Relaxed surfaces of Mg3IrO6 (R-3)

Miller indices refer to the conventional cell with roughly a = 8.7 Å, c = 10.3 Å. A slab's termination, or an adsorbate's site, needn't be the most stable one. Unless it was free, the lattice is the bulk crystal's, which may come from another functional.

A (11-20) slab (6 Ir, 18 Mg and 36 O atoms), relaxed in r2SCAN with the first 22 atoms held:
60
Lattice="6.0049 0 0 -0.2523 8.3987 0 0 0 27.0738" pbc="T T F"
O 0.397 5.276 11.333
O 3.436 0.948 11.45
Mg 4.427 2.636 11.949
Mg 1.451 1.563 12.008
O 2.443 3.251 12.507
O 5.23 7.322 12.624
Mg 3.178 7.605 12.794
O 5.676 1.661 13.22
O 2.375 5.788 13.161
Mg 0.196 5.534 13.338
O 1.814 0.193 13.528
O 4.686 4.205 13.47
Ir 0 0 14.124
Ir 2.876 4.199 14.124
O 3.939 8.206 14.72
O 1.067 4.194 14.778
Mg 5.556 2.865 14.909
O 0.077 6.738 15.027
O 3.378 2.611 15.087
Mg 2.574 0.794 15.453
O 0.523 1.077 15.623
O 3.31 5.148 15.741
O 3.17 5.008 7.362
Mg 1.483 5.664 7.992
Mg 4.046 6.562 8.075
O 2.224 7.436 8.27
O 5.421 3.025 8.378
Mg 3.365 3.422 8.504
O 5.69 5.85 8.839
O 2.444 1.646 8.88
O 4.562 8.394 9.062
Mg 0.321 1.34 9.161
O 1.711 4.249 9.4
Ir 2.986 0.068 9.782
Ir -0.115 4.138 9.847
O 4.076 4.041 10.426
O 1.189 0.013 10.505
Mg 5.464 7.045 10.624
O 3.295 6.822 10.713
O 0.148 2.503 10.811
Mg 2.462 5.009 11.204
Mg 4.357 6.771 16.181
Mg 1.239 5.662 16.307
O 2.395 7.394 16.761
O 5.33 3.104 16.967
Mg 3.313 3.405 17.134
O 2.484 1.54 17.47
O 5.533 5.869 17.487
Mg 0.321 1.415 17.671
O 1.678 4.404 17.793
O 4.806 0.089 17.867
Ir 2.71 8.305 18.355
Ir 5.841 4.183 18.542
O 4.026 4.16 19.048
O 0.986 8.238 19.018
Mg 5.416 6.998 19.112
O 0.32 2.62 19.336
Mg 2.416 5.214 19.457
O 3.367 6.96 19.535
O 0.452 5.398 19.9

A (01-12) slab (6 Ir, 18 Mg and 36 O atoms), relaxed in r2SCAN:
60
Lattice="6.0049 0 0 0 8.5809 0 0 0 26.0398" pbc="T T F"
O 5.794 3.135 7.235
O 3.14 7.518 7.294
Mg 4.121 2.17 7.615
O 5.059 5.722 7.669
O 2.247 1.569 7.826
Mg 5.148 7.603 7.845
Mg 3.11 5.641 8.237
O 3.737 3.74 8.682
Ir 5.641 4.252 8.706
O 4.487 0.625 8.762
O 0.794 7.875 8.821
Ir 2.569 8.56 8.773
O 1.419 4.883 8.885
Mg 2.14 2.974 9.65
O 3.055 6.965 9.809
O 0.134 2.803 9.919
Mg 5.945 0.817 10.184
O 2.13 0.971 10.374
O 5.323 5.214 10.405
Mg 1.055 6.369 10.401
O 2.977 3.32 11.435
O 5.833 7.69 11.351
Mg 4.07 6.446 11.462
Mg 5.195 3.54 11.646
O 4.972 1.507 11.952
O 2.058 5.899 12.071
Mg 2.924 1.327 12.216
O 3.689 7.977 12.834
Ir 5.5 0 13.02
O 0.681 3.638 13.037
Ir 2.498 4.29 13.02
O 4.315 4.943 13.003
O 1.306 0.603 13.205
Mg 2.072 7.254 13.824
O 2.938 2.682 13.968
O 0.024 7.074 14.088
Mg 5.805 5.041 14.394
Mg 0.925 2.135 14.577
O 2.019 5.261 14.605
O 5.168 0.891 14.689
Mg 3.941 2.212 15.638
O 5.677 3.367 15.635
O 2.866 7.61 15.666
Mg 5.056 7.764 15.856
O 4.861 5.778 16.121
O 1.941 1.616 16.231
Mg 2.856 5.607 16.39
O 4.202 0.706 17.218
O 3.576 3.697 17.155
Ir 2.427 0.021 17.267
Ir 5.359 4.329 17.334
O 0.508 7.955 17.277
O 1.259 4.841 17.358
Mg 1.885 2.94 17.803
Mg 5.853 0.978 18.194
O 2.748 7.012 18.214
O 5.941 2.859 18.371
Mg 0.874 6.411 18.425
O 1.856 1.063 18.746
O 5.207 5.446 18.805

A (10-14) slab (10 Ir, 30 Mg and 60 O atoms), relaxed in r2SCAN:
100
Lattice="8.5809 0 0 0 10.4733 0 0 0 26.86" pbc="T T F"
O 4.911 4.278 7.139
Mg 3.757 2.74 7.432
O 3.019 0.871 7.453
O 2.691 6.042 7.715
O 5.383 1.672 7.922
O 8.058 4.404 7.901
O 5.399 6.876 8.101
Mg 6.578 3.274 8.339
Ir 4.278 5.433 8.49
Ir 4.32 0.271 8.607
Mg 1.21 4.527 8.729
Mg 7.215 6.012 8.661
O 3.102 3.774 8.971
Mg 2.217 7.5 9.095
O 3.422 9.129 9.108
O 0.615 6.286 9.447
O 0.578 0.802 9.613
O 5.794 4.763 9.559
O 5.84 10.042 9.588
O 7.121 7.731 9.934
Mg 5.109 8.044 9.912
Mg 7.797 9.741 9.926
O 6.954 2.41 10.147
O 3.677 6.503 10.066
O 3.747 1.026 10.222
O 0.952 8.699 10.262
O 0.939 3.526 10.499
Mg 2.144 10.251 10.71
Mg 2.947 2.918 10.825
Ir 0.012 1.937 11.008
Ir 0.012 7.159 11.029
Mg 5.673 1.047 11.204
Mg 6.384 4.092 11.339
O 7.6 0.354 11.639
O 7.672 5.639 11.727
O 4.845 2.788 11.848
O 1.673 1.448 11.901
Mg 3.541 6.293 12.044
O 4.976 7.934 11.961
O 1.518 6.622 12.07
O 2.8 4.305 12.362
Mg 0.783 4.59 12.384
O 7.929 3.005 12.489
O 2.672 9.464 12.497
O 7.987 8.107 12.586
O 5.211 5.249 12.697
O 5.227 0.088 12.915
Mg 6.464 6.78 13.143
Mg 7.237 9.85 13.337
Ir 4.29 3.732 13.43
Ir 4.29 8.969 13.43
Mg 1.344 8.087 13.523
Mg 2.117 0.684 13.717
O 3.354 7.377 13.946
O 3.37 2.215 14.163
O 0.594 9.831 14.274
O 0.651 4.459 14.371
O 5.909 8.474 14.364
Mg 7.798 2.874 14.476
O 5.781 3.159 14.498
O 7.063 0.843 14.79
Mg 5.04 1.171 14.816
O 3.605 10.003 14.899
O 3.736 4.676 15.012
O 6.907 6.016 14.959
O 0.909 1.825 15.133
O 0.981 7.111 15.221
Mg 2.197 3.373 15.521
Mg 2.908 6.418 15.656
Ir 8.569 0.305 15.831
Ir 8.569 5.528 15.852
Mg 5.634 4.546 16.035
Mg 6.437 7.687 16.15
O 7.642 3.938 16.361
O 4.834 6.438 16.638
O 7.629 9.239 16.598
O 1.627 5.054 16.713
O 4.904 0.961 16.794
Mg 0.783 8.196 16.934
Mg 3.471 9.894 16.948
O 1.46 10.207 16.926
O 8.003 6.662 17.247
O 2.786 2.701 17.301
O 2.741 7.895 17.272
O 7.966 1.179 17.413
O 5.159 8.809 17.752
Mg 6.364 10.438 17.765
O 5.479 3.69 17.889
Mg 7.371 2.937 18.131
Mg 1.366 1.453 18.199
Ir 4.261 7.193 18.253
Ir 4.303 2.032 18.37
Mg 2.003 4.19 18.521
O 3.181 0.589 18.759
O 3.198 5.792 18.938
O 0.523 3.061 18.96
O 5.89 1.423 19.145
Mg 4.824 4.724 19.428
O 5.562 6.593 19.407
O 3.67 3.187 19.721

A (3-2-12) slab (10 Ir, 30 Mg and 60 O atoms, net moment 1.5 μB), relaxed in r2SCAN:
100
Lattice="8.4025 0 0 0.1803 10.4717 0 0 0 26.785" pbc="T T F"
O 7.45 6.334 7.164
O 7.098 0.987 7.381
O 1.447 1.881 7.435
O 0.409 8.806 7.409
O 8.012 3.699 7.586
O 1.867 6.415 7.863
Ir 8.224 2.055 8.316
Ir 0.177 7.237 8.26
Mg 2.227 0.592 8.617
Mg 1.38 4.579 8.608
Mg 7.32 9.828 8.563
Mg 6.238 6.099 8.802
Mg 2.898 7.655 9.076
O 6.905 7.96 9.079
Mg 4.922 2.984 9.329
O 0.306 0.349 9.402
O 3.243 4.309 9.492
O 3.185 9.536 9.511
O 3.631 1.607 9.649
O 6.719 2.266 9.593
O 8.298 5.683 9.564
O 4.54 6.859 9.679
O 0.81 3.039 9.801
O 1.106 7.948 9.861
O 5.752 4.636 10.024
O 5.926 10.113 10.107
Mg 7.568 3.972 10.545
Ir 4.044 0.062 10.886
Mg 2.416 2.664 10.929
Ir 4.129 5.333 10.883
Mg 5.825 8.115 10.852
Mg 1.32 9.659 10.854
Mg 6.873 0.982 11.183
Mg 0.605 6.661 11.294
O 2.53 6.012 11.593
O 2.388 0.584 11.678
O 3.953 3.741 11.994
O 7.129 2.702 12.128
O 7.363 7.75 12.089
O 4.445 8.98 12.07
O 8.129 5.119 12.235
O 5.059 6.293 12.213
O 8.372 10.391 12.242
O 5.083 1.001 12.301
O 1.507 8.286 12.504
O 1.495 2.96 12.674
Mg 3.323 7.548 12.996
Mg 5.311 2.81 13.165
Mg 1.333 0.985 13.405
Ir 8.222 3.591 13.393
Mg 6.709 6.197 13.38
Ir 8.312 8.827 13.393
Mg 2.731 4.373 13.62
Mg 4.9 10.107 13.789
O 6.547 4.222 14.111
O 6.715 9.368 14.281
O 8.315 2.063 14.55
O 2.959 6.181 14.484
O 8.252 7.263 14.543
O 2.983 0.889 14.572
O 0.913 4.48 14.657
O 3.777 8.674 14.715
O 0.859 9.904 14.696
O 4.088 3.441 14.791
O 5.654 6.599 15.107
O 5.512 1.17 15.192
Mg 7.436 0.522 15.491
Mg 1.169 6.2 15.602
Ir 3.913 1.85 15.902
Mg 5.626 4.518 15.856
Ir 3.998 7.121 15.899
Mg 6.902 7.995 15.931
Mg 2.397 9.539 15.933
Mg 0.474 3.21 16.24
O 2.296 7.541 16.678
O 2.29 2.546 16.761
O 7.116 9.706 16.924
O 7.232 4.143 16.984
O 3.502 0.324 17.106
O 4.411 5.576 17.136
O 8.146 1.499 17.221
O 1.323 4.916 17.192
O 4.799 2.873 17.293
O 5.037 8.118 17.274
O 7.736 6.834 17.383
Mg 3.12 4.199 17.456
O 1.317 9.694 17.706
Mg 5.324 9.999 17.709
Mg 1.804 1.084 17.983
Mg 6.661 2.603 18.177
Mg 5.815 6.59 18.168
Mg 0.902 7.826 18.222
Ir 8.22 5.127 18.469
Ir 8.045 10.417 18.525
O 6.175 0.768 18.922
O 8.432 3.484 19.199
O 6.595 5.301 19.35
O 0.943 6.196 19.404
O 7.813 8.848 19.376
O 0.591 0.849 19.621

A (11-20) slab (6 Ir, 18 Mg and 36 O atoms), relaxed in r2SCAN with the first 22 atoms held:
60
Lattice="6.0049 0 0 -0.2523 8.3987 0 0 0 27.1316" pbc="T T F"
Mg 4.301 6.836 11.391
Mg 1.325 5.763 11.45
O 2.317 7.45 11.949
O 5.356 3.122 12.066
Mg 3.305 3.405 12.236
O 2.501 1.589 12.603
O 5.549 5.86 12.662
Mg 0.323 1.335 12.78
O 4.812 0.006 12.912
O 1.688 4.392 12.97
Ir 3.002 0 13.566
Ir -0.126 4.199 13.566
O 4.065 4.007 14.162
O 0.94 8.393 14.22
Mg 5.43 7.064 14.352
O 0.203 2.539 14.469
O 3.251 6.81 14.529
Mg 2.448 4.993 14.895
O 0.397 5.276 15.065
O 3.436 0.948 15.183
Mg 1.451 1.563 15.741
Mg 4.427 2.636 15.681
O 2.838 3.171 7.499
O 5.192 7.219 7.796
Mg 1.37 2.117 8.05
O 2.266 5.751 8.183
Mg 3.172 7.425 8.254
O 5.542 1.551 8.352
Mg 0.312 5.552 8.509
O 1.87 0.265 8.598
O 4.744 4.479 8.776
Ir 2.972 4.164 9.069
Ir 5.75 8.341 9.221
O 1.078 3.746 9.382
O 3.953 8.143 9.931
Mg 5.44 2.796 10.054
O 3.416 2.6 10.198
O 0.168 6.688 10.16
Mg 2.595 0.803 10.636
O 0.524 1.043 10.734
O 3.121 5.139 10.8
O 2.632 3.259 16.332
O 5.228 7.355 16.397
Mg 3.158 7.596 16.496
O 2.337 5.798 16.934
O 5.584 1.711 16.971
Mg 0.313 5.602 17.077
O 1.799 0.255 17.2
O 4.675 4.653 17.75
Ir 0.002 0.057 17.91
Ir 2.78 4.235 18.062
O 1.008 3.92 18.355
O 3.883 8.133 18.534
Mg 5.44 2.846 18.623
O 0.21 6.848 18.78
Mg 2.581 0.974 18.878
O 3.487 2.648 18.948
Mg 4.382 6.282 19.082
O 0.561 1.18 19.335
O 2.915 5.227 19.632

A (21-31) slab (8 Ir, 24 Mg and 48 O atoms, net moment 2.4 μB), relaxed in r2SCAN with the first 30 atoms held:
80
Lattice="6.0049 0 0 -0.3785 13.3086 0 0 0 24.9161" pbc="T T F"
Ir 2.876 1.209 10.485
Mg 4.175 8.381 10.63
Mg 2.196 10.865 10.646
Mg 5.178 13.001 10.798
O 0.144 11.078 10.898
O 2.999 12.703 10.884
O 1.067 0.992 11.102
O 1.561 5.559 11.337
O 2.191 8.783 11.356
O 5.423 7.047 11.519
Ir 5.753 5.184 11.839
O 0.077 3.321 12.159
O 3.31 1.585 12.322
O 3.939 4.809 12.341
O 4.434 9.375 12.575
O 2.123 10.973 12.793
O 4.978 12.598 12.78
Mg -0.056 10.676 12.879
Mg 1.325 1.987 13.048
Mg 2.926 12.811 13.032
Ir 2.624 9.159 13.192
Mg 4.301 3.022 13.337
Mg 2.322 5.507 13.353
Mg 5.304 7.642 13.506
O 0.27 5.72 13.605
O 3.125 7.345 13.592
O 0.814 8.943 13.81
O 1.688 0.2 14.044
O 2.317 3.424 14.063
O 5.549 1.689 14.226
O 4.404 6.854 7.076
O 1.99 8.262 7.228
O 5.031 9.954 7.389
Mg 0.022 7.972 7.541
Ir 2.702 6.478 7.67
O 0.861 5.979 7.836
Mg 3.018 9.75 7.917
O 0.123 2.749 8.038
O 3.305 4.548 8.008
Mg 2.098 2.967 8.103
Mg 5.334 4.669 8.067
Mg 4.921 1.121 8.229
O 2.858 1.06 8.257
Mg 1.34 12.841 8.425
O 1.572 10.957 8.551
O 5.432 12.657 8.709
Ir 5.644 10.546 9.074
O -0.093 8.599 9.438
O 2.979 6.818 9.531
O 3.817 10.096 9.693
O 5.243 4.644 10.044
O 4.719 1.511 10.1
O 2.258 3.045 10.072
Mg 0.208 2.774 10.246
Mg 3.175 4.814 10.311
Mg 1.16 7.402 10.47
Ir 5.492 13.123 14.59
O -0.165 11.251 14.918
O 3.116 9.624 14.953
O 3.673 12.822 15.003
O 4.548 3.985 15.187
Mg 0.107 5.216 15.513
O 2.153 5.594 15.49
Mg 2.957 7.397 15.769
Mg 1.325 10.193 15.833
O 5.079 6.966 15.895
Mg 2.428 0.247 16.012
Ir 2.735 3.779 15.981
Mg 5.357 2.258 16.121
Mg 4.2 10.715 16.223
O 0.362 0.407 16.323
O 3.316 1.969 16.36
O 0.954 3.471 16.423
O 1.24 8.221 16.424
O 2.494 11.692 16.657
O 3.815 8.643 17.15
O -0.183 9.993 17.233
Ir 5.593 8.153 17.304
O 3.461 4.404 17.449
O -0.177 7.462 18.814

A (10-11) slab (4 Ir, 12 Mg and 24 O atoms), relaxed in r2SCAN with the first 15 atoms held:
40
Lattice="6.0049 0 0 -0.1262 6.0035 0 0 0 25.687" pbc="T T F"
Ir 2.75 2.809 10.716
Mg 0.07 4.304 11.12
O 0.94 2.337 11.169
O 2.249 4.608 11.178
O 5.23 0.061 11.898
Mg 3.178 0.137 12.219
O 3.184 2.316 12.525
O -0.049 3.939 13.162
O 1.561 0.303 13.438
Mg 1.199 2.347 13.354
Ir 5.626 5.746 13.717
O 3.813 5.185 13.996
Mg 4.175 3.141 14.079
O 5.423 1.55 14.272
O 2.191 3.172 14.909
O 0.02 3.964 7.121
O 1.551 0.499 7.329
Mg 1.073 2.419 7.684
Ir 5.749 5.749 7.758
O 3.974 5.243 7.984
Mg 4.36 3.278 8.24
O 5.399 1.618 8.336
O 2.392 3.274 8.817
Mg 2.36 5.524 9.109
O 0.356 5.633 9.556
O 3.237 1.01 10.246
Mg 5.405 1.306 10.344
O 4.568 3.308 10.288
Mg 2.178 5.285 15.181
O 0.154 5.376 15.492
O 3.057 0.845 16.163
Mg 5.256 1.069 16.345
O 4.311 3.144 16.34
Ir 2.536 2.624 16.783
O 0.722 2.294 16.913
Mg 5.903 4.241 17.121
O 2.024 4.448 17.31
O 4.975 5.771 17.854
Mg 3.106 5.956 17.984
O 2.942 1.973 18.427

A (12-32) slab (10 Ir, 30 Mg and 60 O atoms, net moment 0.9 μB), relaxed in r2SCAN with the first 35 atoms held:
100
Lattice="8.4025 0 0 -0.1803 10.4717 0 0 0 26.7361" pbc="T T F"
O 6.372 0.749 11.162
O 6.349 6.134 11.271
Mg 5.359 2.49 11.432
Ir 7.952 5.085 11.451
Mg 2.141 7.68 11.471
Ir 7.862 10.321 11.451
O 1.152 4.036 11.632
O 1.129 9.42 11.74
O 6.801 8.774 11.856
O 7.017 3.495 12
O 3.799 1.068 12.053
O 3.522 6.251 12.078
Mg 4.985 9.885 12.199
Mg 2.944 4.227 12.545
Mg 0.356 2.427 12.817
Mg 6.537 7.241 13.163
O 8.18 0.403 13.283
O 7.903 5.586 13.308
O 4.685 3.159 13.362
O 4.721 8.352 13.505
O 1.991 7.706 13.621
O 2.147 2.618 13.73
Ir 3.75 1.569 13.91
Mg 6.343 4.164 13.93
Ir 3.66 6.805 13.91
Mg 0.978 9.446 13.891
O 5.353 0.52 14.091
O 5.33 5.905 14.199
O 2.599 5.258 14.315
O 7.723 2.736 14.538
O 7.82 8.024 14.512
O 2.635 10.451 14.459
Mg 0.784 6.369 14.658
Mg 7.145 0.711 15.004
Mg 4.377 9.383 15.276
O 3.866 2.641 7.208
Mg 3.561 0.827 7.886
Mg 0.587 9.034 8.246
O 2.405 9.597 8.173
O 7.85 2.121 8.343
O 4.927 10.106 8.316
O -0.055 7.312 8.368
Mg 6.652 3.63 8.536
O 4.987 4.815 8.571
O 2.153 4.314 8.717
Ir 3.776 3.401 8.898
Ir 3.916 8.646 9.02
Mg 6.619 0.801 9.059
Mg 1.137 5.983 9.053
O 5.387 7.629 9.342
O 2.656 1.777 9.351
O 5.349 2.331 9.373
Mg 0.866 2.816 9.502
O 2.843 7.121 9.494
O 7.987 4.606 9.589
O 7.791 9.784 9.579
Mg 7.269 7.648 10.02
Mg 4.579 5.861 10.321
O 3.574 9.278 10.75
Mg 2.438 0.481 10.824
O 3.947 3.929 10.801
O 0.524 6.667 10.957
O 0.658 1.423 11.061
Mg 2.274 3.707 15.573
O 3.779 7.386 15.739
O 3.646 2.105 15.777
O 0.282 10.142 15.827
O 0.545 4.844 15.93
O 6.114 4.17 16.048
O 6.128 9.425 16.214
Mg 2.107 0.736 16.325
Ir 7.819 3.308 16.377
Mg 5.191 5.956 16.377
Ir 7.781 8.537 16.381
O 1.089 2.432 16.645
O 0.989 7.495 16.553
O 6.77 1.705 16.796
Mg 5.006 2.742 17.014
O 3.301 9.735 16.976
O 6.872 6.868 17.068
O 3.791 4.419 17.265
Mg 2.728 7.797 17.536
Mg 0.142 5.849 17.594
O 7.921 3.962 18.153
O 4.36 6.754 18.214
O 7.737 8.993 18.289
O 2.175 0.944 18.396
Mg 6.675 0.579 18.529
Mg 5.925 7.934 18.471
O 4.808 1.524 18.599
O 1.84 6.245 18.687
Ir 3.6 10.435 18.704
Mg 0.863 2.47 18.776
Ir 3.303 5.177 18.885
O 5.213 9.58 19.184
Mg 0.711 10.053 19.231
O 2.266 3.74 19.347
O 2.453 9.038 19.298
O 8.18 1.088 19.551
O 4.303 5.174 20.283

A (3-1-21) slab (8 Ir, 24 Mg and 48 O atoms, net moment 1.7 μB), relaxed in r2SCAN with the first 32 atoms held:
80
Lattice="6.0049 0 0 0.3785 13.3086 0 0 0 25.8082" pbc="T T F"
Mg 2.826 9.536 10.84
O 4.812 1.589 11.11
O 4.443 10.707 11.216
Mg 1.577 4.561 11.641
Mg 0.323 0.373 11.663
O 2.569 2.802 11.714
O 3.63 7.935 11.772
Ir 6.257 10.717 11.842
O 2.501 0.19 11.912
Mg 4.554 3.564 12.044
O 3.562 5.322 11.971
Mg 5.808 7.752 12.022
O 2.066 10.726 12.469
O 1.319 6.536 12.575
Mg 3.683 11.897 12.845
O 5.734 12.22 12.915
O 0.329 4.047 13.159
Ir 3.129 6.741 13.196
O 5.928 9.436 13.233
O 0.523 1.263 13.478
Mg 2.574 1.586 13.547
O 4.938 6.947 13.817
O 4.191 2.757 13.924
Mg 1.704 9.919 14.349
Mg 0.449 5.731 14.37
O 2.695 8.161 14.421
O 3.756 13.293 14.48
Ir 6.005 2.766 14.55
O 2.627 5.548 14.62
O 3.688 10.681 14.679
Mg 5.935 13.11 14.73
Mg 4.68 8.922 14.751
O 3.477 8.713 6.261
O 0.587 6.65 7.816
Ir 3.677 9.146 7.869
O 0.717 3.8 8.13
O 5.362 9.855 8.331
Mg 2.677 4.145 8.499
O 4.294 5.27 8.534
Ir 6.096 5.383 9.034
Mg 0.551 8.297 9.022
O 3.006 10.656 8.992
O 3.634 2.552 9.061
O 2.68 8.181 9.143
Mg 2.131 12.433 9.312
Mg 5.737 2.499 9.409
Mg 4.847 11.483 9.425
O 3.921 13.201 9.366
O 1.22 1.13 9.766
O 1.916 5.409 9.826
Mg 3.552 6.531 10.139
O 5.551 6.925 10.158
O 0.574 11.998 10.362
Ir 3.045 1.397 10.457
O 5.798 4.124 10.554
O 0.782 9.223 10.779
O 1.833 2.812 15.056
O 1.411 11.88 15.23
Mg 3.408 3.979 15.667
O 5.559 4.225 15.706
O 0.431 9.387 15.834
Ir 3.192 12.076 15.919
O 5.795 1.471 16.048
O 0.634 6.625 16.216
Mg 2.627 6.934 16.271
O 4.319 8.06 16.585
O 5.032 12.354 16.596
Mg 1.588 1.955 16.808
O 2.349 0.222 17.049
Mg 0.503 11.018 16.961
Mg 4.185 1.03 17.052
O 3.456 5.345 17.16
Mg 5.359 5.481 17.249
O 3.3 2.731 17.268
O 2.595 10.919 17.305
Ir 6.146 8.162 17.369
O 1.931 8.27 17.862
Mg 3.561 9.351 17.896
O 5.508 9.744 18.259
O 5.65 6.911 18.61

A (10-10) slab (10 Ir, 30 Mg and 60 O atoms), relaxed in r2SCAN:
100
Lattice="8.5809 0 0 0 10.1799 0 0 0 28.2063" pbc="T T F"
O 3.593 4.27 7.638
O 5.003 1.281 7.849
Mg 3.461 2.443 7.848
O 5.507 6.203 7.778
Mg 4.434 7.756 7.85
O 3.135 9.214 7.966
Ir 4.482 5.207 8.986
O 3.149 6.606 8.965
O 5.596 8.957 8.967
Mg 6.282 2.164 9.129
O 6.005 4.032 9.099
Ir 4.232 0.053 9.158
O 2.729 1.41 9.283
Mg 2.148 8.173 9.563
Mg 7.2 5.408 10.002
Mg 0.962 1.087 10.078
O 0.674 9.396 10.054
O 0.527 4.56 10.198
O 7.82 2.041 10.327
O 5.141 1.212 10.447
O 7.695 7.263 10.415
O 3.587 4.204 10.476
O 5.332 6.12 10.522
O 3.577 9.174 10.584
Mg 5.699 8.054 10.831
Mg 3.524 2.271 11.148
Mg 2.132 5.447 11.258
O 1.668 7.391 11.406
O 1.575 2.245 11.567
Ir 0.02 3.398 11.602
Ir 0.006 8.401 11.575
O 6.976 9.445 11.749
O 7.049 4.46 11.814
Mg 6.497 1.211 11.953
Mg 5.038 4.733 12.059
Mg 2.958 8.893 12.477
O 4.859 2.788 12.62
O 4.863 7.983 12.703
O 3.313 0.66 12.849
O 0.889 4.586 12.812
O 3.362 5.601 12.907
O 0.97 9.499 12.866
O 8 2.176 12.975
O 7.95 7.455 13.138
Mg 1.338 1.271 13.363
Mg 7.798 5.499 13.64
Mg 6.411 8.885 13.785
O 5.921 0.672 13.86
O 5.795 5.616 13.89
Ir 4.29 1.697 14.103
Ir 4.29 6.787 14.103
O 2.66 2.721 14.346
O 2.786 7.958 14.316
Mg 2.17 4.688 14.421
Mg 0.783 8.074 14.567
Mg 7.243 2.123 14.843
O 0.631 6.118 15.068
O 0.581 1.217 15.232
O 7.611 4.074 15.34
O 5.219 7.972 15.3
O 5.268 2.733 15.358
O 7.692 8.987 15.395
O 3.718 5.59 15.503
O 3.722 0.605 15.587
Mg 5.623 4.68 15.729
Mg 3.543 8.84 16.147
Mg 2.084 2.182 16.253
O 1.532 9.113 16.393
O 1.605 4.128 16.457
O 7.006 1.148 16.639
Ir 8.575 5.173 16.631
Ir 8.561 10.175 16.604
O 6.913 6.182 16.8
Mg 6.449 8.126 16.948
Mg 5.056 1.122 17.058
Mg 2.882 5.519 17.376
O 5.004 4.399 17.622
O 3.249 7.453 17.684
O 4.994 9.369 17.73
O 3.44 2.181 17.759
O 0.886 6.31 17.791
O 0.761 1.352 17.879
O 8.054 9.013 18.008
Mg 7.619 2.306 18.129
O 7.907 4.178 18.153
Mg 1.38 8.165 18.204
Mg 6.433 5.4 18.643
O 5.852 1.983 18.923
Ir 4.349 3.341 19.048
Mg 2.299 1.23 19.077
O 2.575 9.541 19.108
O 2.985 4.616 19.24
O 5.432 6.968 19.241
Ir 4.099 8.366 19.22
O 5.446 4.359 20.24
Mg 5.12 0.95 20.359
O 3.578 2.112 20.357
Mg 4.147 5.817 20.357
O 3.074 7.371 20.428
O 4.987 9.303 20.568

A (11-23) slab (8 Ir, 24 Mg and 48 O atoms, net moment 0.3 μB), relaxed in r2SCAN with the first 31 atoms held:
80
Lattice="6.0049 0 0 0.1262 13.539 0 0 0 24.7221" pbc="T T F"
Ir 2.624 4.25 10.35
O 4.434 4.87 10.558
O 3.057 2.419 10.75
O 5.297 0.515 10.878
O 5.104 10.089 11.122
Mg 1.073 1.698 11.161
O 3.125 11.985 11.202
O 3.813 7.822 11.312
Mg 3.052 9.839 11.338
Mg 5.304 12.075 11.498
Ir 5.626 8.329 11.68
Mg 5.949 4.583 11.862
Mg 2.196 6.819 12.023
O 1.435 8.836 12.049
Mg 4.049 1.422 12.2
O 2.123 4.673 12.159
O 0.144 6.569 12.239
O 5.83 2.604 12.483
O 2.064 0.7 12.611
O 0.814 11.788 12.803
Ir 2.624 12.408 13.011
O 4.434 13.028 13.22
O 3.057 10.576 13.411
O 5.297 8.673 13.539
O 4.978 4.707 13.783
Mg 1.073 9.855 13.823
O 2.999 6.604 13.864
O 3.687 2.441 13.974
Mg 2.926 4.458 13.999
Mg 5.178 6.694 14.16
Ir 5.5 2.948 14.342
O 2.812 10.035 6.131
O 0.339 13.163 7.433
O 0.955 8.835 7.707
Ir 2.728 9.375 7.681
O 3.04 7.595 7.948
O 5.552 5.767 8.259
O 4.409 9.72 8.271
O 5.051 1.975 8.529
Mg 1.071 6.9 8.505
O 3.074 3.776 8.581
O 3.858 13.329 8.689
Mg 3.024 1.749 8.834
Ir 5.541 0.231 8.927
Mg 5.273 3.971 8.878
Mg 6.074 10.009 9.225
O 2.191 10.327 9.226
O 1.387 0.779 9.396
Mg 4.252 6.707 9.447
Mg 2.247 12.413 9.488
O 0.21 12 9.659
O 6.003 7.963 9.881
O 2.226 6.098 9.951
O 0.804 3.635 10.17
Mg 5.948 12.732 14.504
Mg 2.08 1.367 14.67
O 1.391 3.358 14.756
O 2.118 12.82 14.84
O 0.049 1.17 14.864
Mg 4.031 9.573 14.865
O 5.729 10.809 15.132
O 2.077 8.934 15.318
O 0.584 6.414 15.544
Ir 2.511 7.024 15.71
O 4.329 7.736 15.9
Mg 0.745 4.594 16.106
O 2.759 5.033 16.166
O 5.275 3.241 16.438
Mg 5 1.191 16.513
Mg 3.319 3.246 16.493
O 5.046 12.843 16.46
O 3.017 1.334 16.585
Mg 3.024 12.676 16.575
Mg 5.992 7.734 16.882
O 3.83 10.571 16.917
Ir 5.692 11.047 17.035
Mg 2.161 9.583 17.266
O 1.415 11.648 17.386
O 2.002 7.493 17.458
O 0.196 9.394 17.836
